Relaxed structures from a DFT study of the Σ67 (972)[-111] symmetric tilt grain boundary in fcc Rh

They can include metastable forms and reference structures, such as a clean host or a free molecule. Learned potentials proposed many of the starting structures, and made any amorphous part.

One form of the boundary (Rh144), relaxed in r2SCAN:
144
Lattice="6.5829 0 0 2.1943 12.7004 0 0 0 24.2827" pbc="T T T"
Rh 5.48 6.871 0.077
Rh 3.293 1.278 0.241
Rh 3.284 8.384 0.368
Rh 1.098 2.803 0.541
Rh 7.679 9.897 0.784
Rh 5.493 4.316 0.957
Rh 5.484 11.423 1.083
Rh 3.297 5.829 1.248
Rh 1.098 0.234 1.389
Rh 7.682 7.347 1.552
Rh 5.483 1.76 1.691
Rh 5.481 8.877 1.841
Rh 3.307 3.279 2.106
Rh 3.294 10.38 2.248
Rh 1.114 4.799 2.411
Rh 7.673 11.876 2.569
Rh 5.494 6.301 2.709
Rh 3.281 0.727 2.863
Rh 3.264 7.841 2.979
Rh 1.093 2.264 3.115
Rh 7.679 9.333 3.432
Rh 5.513 3.738 3.596
Rh 5.495 10.839 3.743
Rh 3.308 5.235 3.904
Rh 3.277 12.334 4.002
Rh 7.667 6.794 4.165
Rh 5.463 1.189 4.251
Rh 5.439 8.322 4.365
Rh 3.365 2.728 4.805
Rh 3.311 9.825 4.932
Rh 1.136 4.212 5.113
Rh 7.651 11.249 5.298
Rh 3.272 0.139 5.447
Rh 5.489 5.681 5.38
Rh 3.326 7.264 5.507
Rh 1.097 1.668 5.56
Rh 5.482 0.736 6.733
Rh 5.652 3.321 6.733
Rh 3.321 4.674 6.733
Rh 1.19 6.28 6.733
Rh 5.801 7.904 6.733
Rh 1.573 8.959 6.733
Rh 5.452 10.444 6.733
Rh 3.273 11.877 6.733
Rh 1.097 1.668 7.906
Rh 3.272 0.139 8.019
Rh 3.326 7.264 7.959
Rh 5.489 5.681 8.086
Rh 7.651 11.249 8.168
Rh 1.136 4.212 8.353
Rh 3.311 9.825 8.534
Rh 3.365 2.728 8.661
Rh 5.439 8.322 9.101
Rh 5.463 1.189 9.215
Rh 7.667 6.794 9.301
Rh 3.277 12.334 9.464
Rh 3.308 5.235 9.562
Rh 5.495 10.839 9.724
Rh 5.513 3.738 9.87
Rh 7.679 9.333 10.034
Rh 1.093 2.264 10.351
Rh 3.264 7.841 10.487
Rh 3.281 0.727 10.603
Rh 5.494 6.301 10.757
Rh 7.673 11.876 10.897
Rh 1.114 4.799 11.055
Rh 3.294 10.38 11.218
Rh 3.307 3.279 11.36
Rh 5.481 8.877 11.625
Rh 5.483 1.76 11.775
Rh 7.682 7.347 11.915
Rh 1.098 0.234 12.077
Rh 3.297 5.829 12.218
Rh 5.484 11.423 12.383
Rh 5.493 4.316 12.509
Rh 7.679 9.897 12.682
Rh 1.098 2.803 12.925
Rh 3.284 8.384 13.098
Rh 3.293 1.278 13.225
Rh 5.48 6.871 13.389
Rh 7.68 12.466 13.53
Rh 1.095 5.353 13.693
Rh 3.294 10.941 13.832
Rh 3.297 3.824 13.982
Rh 5.47 9.422 14.248
Rh 5.483 2.32 14.389
Rh 7.663 7.902 14.553
Rh 1.104 0.824 14.71
Rh 3.284 6.4 14.851
Rh 5.496 11.973 15.004
Rh 5.514 4.86 15.121
Rh 7.684 10.436 15.256
Rh 1.099 3.367 15.573
Rh 3.264 8.962 15.737
Rh 3.282 1.862 15.884
Rh 5.469 7.466 16.046
Rh 5.501 0.366 16.143
Rh 1.111 5.906 16.306
Rh 3.314 11.511 16.393
Rh 3.338 4.379 16.507
Rh 5.412 9.972 16.946
Rh 5.466 2.875 17.073
Rh 7.641 8.488 17.254
Rh 1.126 1.451 17.44
Rh 3.288 7.019 17.521
Rh 5.451 5.436 17.648
Rh 5.505 12.561 17.588
Rh 7.68 11.032 17.701
Rh 5.504 0.824 18.874
Rh 3.325 2.256 18.874
Rh 7.204 3.741 18.874
Rh 2.976 4.796 18.874
Rh 7.587 6.421 18.874
Rh 5.456 8.026 18.874
Rh 3.125 9.379 18.874
Rh 3.295 11.965 18.874
Rh 7.68 11.032 20.048
Rh 5.451 5.436 20.1
Rh 3.288 7.019 20.228
Rh 5.505 12.561 20.161
Rh 1.126 1.451 20.309
Rh 7.641 8.488 20.495
Rh 5.466 2.875 20.675
Rh 5.412 9.972 20.803
Rh 3.338 4.379 21.242
Rh 1.111 5.906 21.442
Rh 3.314 11.511 21.356
Rh 5.501 0.366 21.606
Rh 5.469 7.466 21.703
Rh 3.282 1.862 21.865
Rh 3.264 8.962 22.011
Rh 1.099 3.367 22.176
Rh 7.684 10.436 22.493
Rh 5.514 4.86 22.628
Rh 5.496 11.973 22.744
Rh 3.284 6.4 22.898
Rh 1.104 0.824 23.039
Rh 7.663 7.902 23.196
Rh 5.483 2.32 23.359
Rh 5.47 9.422 23.501
Rh 3.297 3.824 23.766
Rh 3.294 10.941 23.917
Rh 1.095 5.353 24.056
Rh 7.68 12.466 24.219

One form of the boundary (Rh146), relaxed in r2SCAN:
146
Lattice="6.5829 0 0 2.1943 12.7004 0 0 0 24.6072" pbc="T T T"
Rh 3.299 2.981 0.254
Rh 3.297 10.09 0.351
Rh 1.118 4.473 0.549
Rh 7.699 11.615 0.676
Rh 5.483 5.981 0.815
Rh 3.281 0.44 0.98
Rh 3.271 7.543 1.062
Rh 1.064 1.964 1.218
Rh 7.627 9.092 1.265
Rh 5.514 3.469 1.774
Rh 5.513 10.592 1.845
Rh 3.303 4.899 2.107
Rh 3.289 12.033 2.195
Rh 7.678 6.435 2.265
Rh 5.5 0.917 2.352
Rh 5.514 8.023 2.379
Rh 1.362 1.523 3.598
Rh 3.735 2.642 3.598
Rh 1.167 4.07 3.598
Rh 5.509 5.473 3.598
Rh 3.37 7.062 3.598
Rh 7.984 8.644 3.598
Rh 3.746 9.729 3.598
Rh 7.711 11.187 3.598
Rh 5.538 12.608 3.598
Rh 5.5 0.917 4.843
Rh 5.514 8.023 4.817
Rh 7.678 6.435 4.93
Rh 3.289 12.033 5.001
Rh 3.303 4.899 5.088
Rh 5.514 3.469 5.421
Rh 5.513 10.592 5.35
Rh 7.627 9.092 5.93
Rh 1.064 1.964 5.977
Rh 3.271 7.543 6.133
Rh 3.281 0.44 6.215
Rh 5.483 5.981 6.38
Rh 7.699 11.615 6.519
Rh 1.118 4.473 6.647
Rh 3.297 10.09 6.844
Rh 3.299 2.981 6.942
Rh 5.456 8.604 7.319
Rh 5.467 1.489 7.392
Rh 7.675 7.056 7.578
Rh 3.299 12.651 7.68
Rh 3.298 5.527 7.824
Rh 5.492 11.157 8.023
Rh 5.496 4.03 8.136
Rh 7.682 9.647 8.411
Rh 1.103 2.508 8.505
Rh 3.283 8.109 8.728
Rh 3.299 0.995 8.835
Rh 5.485 6.58 9.026
Rh 7.684 12.187 9.183
Rh 1.111 5.065 9.302
Rh 3.293 10.67 9.492
Rh 3.302 3.542 9.598
Rh 5.475 9.158 9.902
Rh 5.484 2.031 10.007
Rh 7.667 7.635 10.197
Rh 1.093 0.513 10.316
Rh 3.293 6.121 10.473
Rh 5.478 11.705 10.664
Rh 5.494 4.592 10.771
Rh 7.674 10.193 10.994
Rh 1.095 3.054 11.088
Rh 3.281 8.67 11.363
Rh 3.285 1.543 11.476
Rh 5.479 7.173 11.675
Rh 5.478 0.049 11.819
Rh 1.103 5.645 11.921
Rh 3.31 11.211 12.107
Rh 3.321 4.097 12.18
Rh 5.478 9.719 12.558
Rh 5.48 2.61 12.655
Rh 7.659 8.227 12.852
Rh 1.078 1.085 12.98
Rh 3.294 6.719 13.119
Rh 5.496 12.261 13.284
Rh 5.506 5.157 13.366
Rh 7.713 10.736 13.522
Rh 1.151 3.608 13.569
Rh 3.264 2.108 14.149
Rh 3.263 9.231 14.078
Rh 5.474 7.802 14.411
Rh 5.489 0.668 14.499
Rh 1.099 6.266 14.569
Rh 3.263 4.677 14.682
Rh 3.278 11.784 14.656
Rh 3.239 0.092 15.901
Rh 1.066 1.513 15.901
Rh 5.031 2.971 15.901
Rh 0.793 4.057 15.901
Rh 5.407 5.639 15.901
Rh 3.268 7.227 15.901
Rh 7.61 8.63 15.901
Rh 5.042 10.058 15.901
Rh 7.416 11.177 15.901
Rh 3.263 4.677 17.12
Rh 3.278 11.784 17.147
Rh 1.099 6.266 17.234
Rh 5.489 0.668 17.304
Rh 5.474 7.802 17.392
Rh 3.264 2.108 17.654
Rh 3.263 9.231 17.725
Rh 1.151 3.608 18.234
Rh 7.713 10.736 18.281
Rh 5.506 5.157 18.437
Rh 5.496 12.261 18.519
Rh 3.294 6.719 18.684
Rh 1.078 1.085 18.823
Rh 7.659 8.227 18.95
Rh 5.48 2.61 19.148
Rh 5.478 9.719 19.245
Rh 3.321 4.097 19.623
Rh 3.31 11.211 19.695
Rh 1.103 5.645 19.882
Rh 5.478 0.049 19.984
Rh 5.479 7.173 20.128
Rh 3.285 1.543 20.327
Rh 3.281 8.67 20.439
Rh 1.095 3.054 20.715
Rh 7.674 10.193 20.809
Rh 5.494 4.592 21.032
Rh 5.478 11.705 21.139
Rh 3.293 6.121 21.33
Rh 1.093 0.513 21.487
Rh 7.667 7.635 21.606
Rh 5.484 2.031 21.796
Rh 5.475 9.158 21.901
Rh 3.302 3.542 22.205
Rh 3.293 10.67 22.311
Rh 1.111 5.065 22.5
Rh 7.684 12.187 22.62
Rh 5.485 6.58 22.776
Rh 3.299 0.995 22.968
Rh 3.283 8.109 23.074
Rh 1.103 2.508 23.298
Rh 7.682 9.647 23.392
Rh 5.496 4.03 23.667
Rh 5.492 11.157 23.779
Rh 3.298 5.527 23.978
Rh 3.299 12.651 24.123
Rh 7.675 7.056 24.224
Rh 5.467 1.489 24.411
Rh 5.456 8.604 24.483

One form of the boundary (Rh144), relaxed in r2SCAN:
144
Lattice="6.5829 0 0 2.1943 12.7004 0 0 0 24.3264" pbc="T T T"
Rh 5.504 3.043 0.111
Rh 5.468 10.127 0.23
Rh 3.301 4.561 0.408
Rh 3.276 11.673 0.529
Rh 1.103 6.075 0.767
Rh 5.499 0.482 0.951
Rh 5.488 7.572 1.1
Rh 3.307 2.007 1.264
Rh 3.271 9.076 1.404
Rh 1.103 3.534 1.596
Rh 7.653 10.626 1.69
Rh 5.489 5.056 1.853
Rh 5.475 12.168 1.961
Rh 3.304 6.539 2.294
Rh 1.12 0.954 2.441
Rh 7.677 8.016 2.597
Rh 5.495 2.44 2.745
Rh 5.458 9.52 2.833
Rh 3.276 4.004 3.005
Rh 3.261 11.088 3.065
Rh 1.155 5.53 3.506
Rh 7.753 12.632 3.636
Rh 5.501 7.002 3.818
Rh 3.303 1.415 3.968
Rh 3.251 8.433 4.138
Rh 1.091 2.935 4.211
Rh 5.491 4.469 4.338
Rh 7.659 10.029 4.255
Rh 5.491 11.56 4.361
Rh 1.155 0.528 5.52
Rh 5.495 1.933 5.52
Rh 3.311 3.501 5.52
Rh 3.455 6.091 5.52
Rh 7.648 7.463 5.52
Rh 5.489 9.074 5.52
Rh 3.294 10.631 5.52
Rh 5.491 4.469 6.701
Rh 5.491 11.56 6.679
Rh 1.091 2.935 6.828
Rh 7.659 10.029 6.784
Rh 3.251 8.433 6.901
Rh 3.303 1.415 7.072
Rh 5.501 7.002 7.222
Rh 7.753 12.632 7.404
Rh 1.155 5.53 7.533
Rh 3.276 4.004 8.035
Rh 3.261 11.088 7.974
Rh 5.458 9.52 8.206
Rh 5.495 2.44 8.294
Rh 7.677 8.016 8.442
Rh 1.12 0.954 8.598
Rh 3.304 6.539 8.746
Rh 5.475 12.168 9.078
Rh 5.489 5.056 9.186
Rh 7.653 10.626 9.35
Rh 1.103 3.534 9.443
Rh 3.271 9.076 9.635
Rh 3.307 2.007 9.775
Rh 5.488 7.572 9.94
Rh 5.499 0.482 10.088
Rh 1.103 6.075 10.273
Rh 3.276 11.673 10.51
Rh 3.301 4.561 10.632
Rh 5.468 10.127 10.81
Rh 5.504 3.043 10.928
Rh 7.666 8.618 11.108
Rh 1.105 1.533 11.239
Rh 3.29 7.112 11.393
Rh 3.291 0 11.601
Rh 5.487 5.589 11.809
Rh 7.672 11.168 11.963
Rh 1.111 4.082 12.095
Rh 3.273 9.658 12.275
Rh 3.309 2.573 12.393
Rh 5.476 8.139 12.571
Rh 5.501 1.028 12.693
Rh 7.674 6.625 12.93
Rh 3.278 12.218 13.114
Rh 3.289 5.129 13.263
Rh 5.47 10.693 13.428
Rh 5.506 3.624 13.567
Rh 7.674 9.166 13.759
Rh 1.125 2.075 13.853
Rh 3.288 7.644 14.016
Rh 3.302 0.533 14.124
Rh 5.473 6.161 14.457
Rh 7.657 11.746 14.604
Rh 1.101 4.684 14.76
Rh 3.282 10.26 14.908
Rh 3.319 3.18 14.996
Rh 5.516 1.612 15.229
Rh 5.502 8.697 15.168
Rh 7.622 7.17 15.67
Rh 1.024 0.069 15.799
Rh 3.276 5.698 15.981
Rh 5.474 11.286 16.131
Rh 5.526 4.268 16.301
Rh 1.118 2.671 16.418
Rh 7.686 9.766 16.374
Rh 3.286 1.141 16.524
Rh 3.286 8.231 16.501
Rh 5.483 2.069 17.683
Rh 3.288 3.626 17.683
Rh 1.129 5.238 17.683
Rh 5.322 6.61 17.683
Rh 5.466 9.199 17.683
Rh 3.282 10.767 17.683
Rh 7.623 12.172 17.683
Rh 3.286 1.141 18.842
Rh 1.118 2.671 18.948
Rh 3.286 8.231 18.864
Rh 7.686 9.766 18.991
Rh 5.526 4.268 19.064
Rh 5.474 11.286 19.235
Rh 3.276 5.698 19.385
Rh 1.024 0.069 19.567
Rh 7.622 7.17 19.696
Rh 5.516 1.612 20.137
Rh 5.502 8.697 20.198
Rh 3.319 3.18 20.37
Rh 3.282 10.26 20.457
Rh 1.101 4.684 20.605
Rh 7.657 11.746 20.761
Rh 5.473 6.161 20.909
Rh 3.302 0.533 21.241
Rh 3.288 7.644 21.35
Rh 1.125 2.075 21.513
Rh 7.674 9.166 21.607
Rh 5.506 3.624 21.798
Rh 5.47 10.693 21.938
Rh 3.289 5.129 22.103
Rh 3.278 12.218 22.252
Rh 7.674 6.625 22.436
Rh 5.501 1.028 22.673
Rh 5.476 8.139 22.795
Rh 3.309 2.573 22.973
Rh 3.273 9.658 23.091
Rh 1.111 4.082 23.271
Rh 7.672 11.168 23.402
Rh 5.487 5.589 23.556
Rh 3.291 0 23.764
Rh 3.29 7.112 23.973
Rh 1.105 1.533 24.126
Rh 7.666 8.618 24.258

The cleaved cell (Rh144, net moment 0.6 μB), relaxed in r2SCAN:
144
Lattice="6.5829 0 0 2.1943 12.7004 0 0 0 37.2827" pbc="T T F"
Rh 5.534 7.768 6.898
Rh 5.537 0.655 7.06
Rh 1.119 6.276 7.209
Rh 3.32 11.864 7.37
Rh 3.296 4.756 7.499
Rh 5.465 10.314 7.637
Rh 5.478 3.19 7.794
Rh 7.685 8.797 7.941
Rh 1.105 1.684 8.108
Rh 3.307 7.29 8.216
Rh 3.311 0.169 8.37
Rh 5.492 5.731 8.517
Rh 7.682 11.325 8.689
Rh 1.104 4.217 8.843
Rh 3.282 9.813 8.999
Rh 3.278 2.723 9.153
Rh 5.469 8.334 9.396
Rh 5.473 1.223 9.553
Rh 7.68 6.815 9.718
Rh 3.299 12.409 9.875
Rh 3.293 5.299 10.027
Rh 5.496 10.905 10.205
Rh 5.497 3.798 10.349
Rh 7.691 9.392 10.524
Rh 1.11 2.287 10.708
Rh 3.297 7.873 10.87
Rh 3.302 0.761 11.016
Rh 5.489 6.35 11.184
Rh 7.685 11.941 11.351
Rh 1.101 4.837 11.503
Rh 3.289 10.427 11.646
Rh 3.294 3.31 11.806
Rh 5.482 8.906 12.001
Rh 5.486 1.786 12.161
Rh 7.68 7.375 12.317
Rh 1.103 0.269 12.473
Rh 3.296 5.858 12.634
Rh 5.486 11.448 12.808
Rh 5.489 4.338 12.942
Rh 7.676 9.912 13.12
Rh 1.095 2.813 13.314
Rh 3.287 8.406 13.481
Rh 3.294 1.301 13.632
Rh 5.49 6.902 13.799
Rh 7.692 12.499 13.954
Rh 1.105 5.383 14.118
Rh 3.303 10.97 14.251
Rh 3.298 3.848 14.41
Rh 5.478 9.449 14.66
Rh 5.492 2.354 14.803
Rh 7.671 7.94 14.974
Rh 1.113 0.86 15.133
Rh 3.299 6.443 15.277
Rh 5.502 12.003 15.437
Rh 5.518 4.895 15.555
Rh 7.683 10.472 15.691
Rh 1.101 3.399 15.98
Rh 3.269 8.998 16.132
Rh 3.286 1.899 16.301
Rh 5.476 7.504 16.464
Rh 5.502 0.406 16.566
Rh 1.118 5.95 16.722
Rh 3.31 11.549 16.808
Rh 3.342 4.419 16.92
Rh 5.399 10.001 17.389
Rh 5.473 2.909 17.506
Rh 7.651 8.526 17.692
Rh 1.133 1.49 17.865
Rh 3.296 7.085 17.96
Rh 5.507 12.604 18.016
Rh 5.459 5.472 18.074
Rh 7.675 11.068 18.128
Rh 5.505 0.849 19.306
Rh 7.222 3.741 19.339
Rh 3 4.817 19.275
Rh 7.605 6.432 19.299
Rh 5.469 8.033 19.317
Rh 3.294 11.981 19.284
Rh 3.309 2.269 19.371
Rh 3.156 9.4 19.448
Rh 5.46 5.423 20.524
Rh 7.683 11.026 20.471
Rh 5.507 12.54 20.591
Rh 3.293 6.993 20.675
Rh 1.119 1.425 20.768
Rh 7.647 8.476 20.941
Rh 5.473 2.866 21.124
Rh 5.433 9.959 21.255
Rh 3.337 4.356 21.65
Rh 3.323 11.484 21.77
Rh 1.114 5.88 21.865
Rh 5.51 0.353 22.031
Rh 5.484 7.447 22.13
Rh 3.289 1.84 22.292
Rh 3.28 8.937 22.445
Rh 1.108 3.34 22.611
Rh 7.693 10.411 22.914
Rh 5.522 4.84 23.049
Rh 5.507 11.952 23.172
Rh 3.298 6.376 23.327
Rh 1.115 0.793 23.481
Rh 7.672 7.874 23.645
Rh 5.488 2.289 23.815
Rh 5.476 9.384 23.96
Rh 3.292 3.786 24.175
Rh 3.3 10.907 24.347
Rh 1.101 5.32 24.483
Rh 7.693 12.439 24.658
Rh 5.49 6.843 24.811
Rh 3.299 1.251 24.97
Rh 3.295 8.359 25.112
Rh 1.103 2.776 25.294
Rh 7.686 9.877 25.486
Rh 5.493 4.301 25.652
Rh 5.496 11.409 25.781
Rh 3.304 5.815 25.936
Rh 1.109 0.222 26.102
Rh 7.697 7.334 26.27
Rh 5.501 1.744 26.425
Rh 5.501 8.859 26.572
Rh 3.316 3.267 26.773
Rh 3.31 10.374 26.943
Rh 1.117 4.781 27.09
Rh 7.691 11.869 27.265
Rh 5.504 6.283 27.411
Rh 3.3 0.686 27.565
Rh 3.285 7.799 27.722
Rh 1.093 2.209 27.887
Rh 7.672 9.297 28.136
Rh 5.487 3.687 28.297
Rh 5.502 10.79 28.443
Rh 3.303 5.199 28.595
Rh 3.308 12.306 28.767
Rh 7.71 6.745 28.917
Rh 5.512 1.165 29.074
Rh 5.502 8.261 29.172
Rh 3.306 2.668 29.35
Rh 3.291 9.764 29.491
Rh 1.087 4.189 29.654
Rh 7.693 11.333 29.791
Rh 5.522 5.742 29.916
Rh 3.322 0.15 30.076
Rh 3.354 7.233 30.217
Rh 1.156 1.64 30.385

The cleaved cell (Rh144, net moment 1.8 μB), relaxed in r2SCAN:
144
Lattice="6.5829 0 0 2.1943 12.7004 0 0 0 37.2827" pbc="T T F"
Rh 1.104 3.698 6.75
Rh 5.534 7.747 7.207
Rh 5.555 0.663 7.348
Rh 1.076 6.212 7.487
Rh 3.329 11.857 7.675
Rh 3.282 4.684 7.782
Rh 5.475 10.293 7.946
Rh 5.495 3.2 8.076
Rh 7.687 8.764 8.252
Rh 1.154 1.68 8.376
Rh 3.292 7.254 8.522
Rh 3.325 0.158 8.676
Rh 5.463 5.725 8.832
Rh 7.69 11.326 8.991
Rh 1.104 4.22 9.24
Rh 3.282 9.798 9.299
Rh 3.308 2.707 9.476
Rh 5.469 8.317 9.704
Rh 5.491 1.212 9.856
Rh 7.691 6.812 10.045
Rh 3.305 12.402 10.176
Rh 3.301 5.287 10.359
Rh 5.502 10.889 10.51
Rh 5.493 3.779 10.68
Rh 7.694 9.372 10.827
Rh 1.102 2.262 11.04
Rh 3.302 7.857 11.183
Rh 3.307 0.745 11.322
Rh 5.49 6.333 11.492
Rh 7.696 11.923 11.656
Rh 1.102 4.822 11.818
Rh 3.295 10.401 11.962
Rh 3.297 3.29 12.117
Rh 5.484 8.888 12.309
Rh 5.49 1.768 12.479
Rh 7.684 7.359 12.64
Rh 1.112 0.25 12.78
Rh 3.298 5.844 12.958
Rh 5.492 11.43 13.114
Rh 5.495 4.324 13.269
Rh 7.68 9.898 13.428
Rh 1.099 2.799 13.638
Rh 3.292 8.394 13.798
Rh 3.299 1.284 13.941
Rh 5.494 6.885 14.114
Rh 7.696 12.481 14.263
Rh 1.107 5.369 14.451
Rh 3.307 10.956 14.564
Rh 3.298 3.831 14.725
Rh 5.482 9.432 14.969
Rh 5.492 2.336 15.12
Rh 7.673 7.923 15.284
Rh 1.115 0.84 15.447
Rh 3.301 6.426 15.586
Rh 5.504 11.987 15.747
Rh 5.517 4.878 15.87
Rh 7.686 10.455 16.002
Rh 1.102 3.383 16.295
Rh 3.271 8.98 16.448
Rh 3.287 1.88 16.612
Rh 5.478 7.488 16.78
Rh 5.502 0.385 16.878
Rh 1.121 5.934 17.047
Rh 3.315 11.531 17.123
Rh 3.342 4.401 17.237
Rh 5.408 9.985 17.692
Rh 5.475 2.89 17.819
Rh 7.654 8.508 18.003
Rh 1.135 1.472 18.179
Rh 3.298 7.068 18.275
Rh 5.509 12.583 18.328
Rh 5.457 5.455 18.39
Rh 7.681 11.048 18.441
Rh 5.507 0.835 19.617
Rh 3.003 4.806 19.593
Rh 7.6 6.42 19.614
Rh 5.467 8.022 19.626
Rh 3.295 11.968 19.601
Rh 3.311 2.256 19.676
Rh 7.224 3.731 19.652
Rh 3.143 9.385 19.733
Rh 5.454 5.409 20.841
Rh 7.682 11.012 20.785
Rh 5.507 12.529 20.903
Rh 3.293 6.985 20.991
Rh 1.12 1.421 21.08
Rh 7.647 8.463 21.253
Rh 5.471 2.852 21.435
Rh 5.429 9.946 21.564
Rh 3.332 4.341 21.966
Rh 3.322 11.476 22.085
Rh 1.114 5.864 22.176
Rh 5.509 0.342 22.343
Rh 5.479 7.436 22.443
Rh 3.29 1.826 22.605
Rh 3.277 8.925 22.761
Rh 1.108 3.321 22.957
Rh 7.692 10.401 23.228
Rh 5.517 4.83 23.361
Rh 5.503 11.937 23.481
Rh 3.291 6.364 23.647
Rh 1.111 0.775 23.802
Rh 7.669 7.86 23.954
Rh 5.484 2.276 24.132
Rh 5.474 9.371 24.269
Rh 3.292 3.776 24.5
Rh 3.295 10.898 24.656
Rh 1.095 5.309 24.806
Rh 7.689 12.429 24.974
Rh 5.487 6.833 25.123
Rh 3.296 1.239 25.278
Rh 3.292 8.355 25.435
Rh 1.1 2.766 25.601
Rh 7.68 9.867 25.797
Rh 5.49 4.29 25.959
Rh 5.491 11.395 26.088
Rh 3.297 5.799 26.258
Rh 1.115 0.217 26.428
Rh 7.694 7.323 26.575
Rh 5.501 1.738 26.737
Rh 5.497 8.848 26.885
Rh 3.305 3.252 27.096
Rh 3.305 10.361 27.249
Rh 1.102 4.753 27.422
Rh 7.691 11.854 27.566
Rh 5.496 6.273 27.722
Rh 3.286 0.675 27.882
Rh 3.282 7.79 28.035
Rh 1.086 2.184 28.261
Rh 7.671 9.268 28.443
Rh 5.493 3.67 28.609
Rh 5.494 10.775 28.75
Rh 3.303 5.183 28.92
Rh 3.316 12.327 29.07
Rh 7.705 6.748 29.225
Rh 5.501 1.141 29.331
Rh 5.494 8.254 29.483
Rh 3.283 2.639 29.644
Rh 3.274 9.766 29.807
Rh 1.101 4.21 29.94
Rh 7.711 11.321 30.074
Rh 5.511 5.737 30.228
Rh 3.346 0.113 30.375
Rh 3.347 7.228 30.533
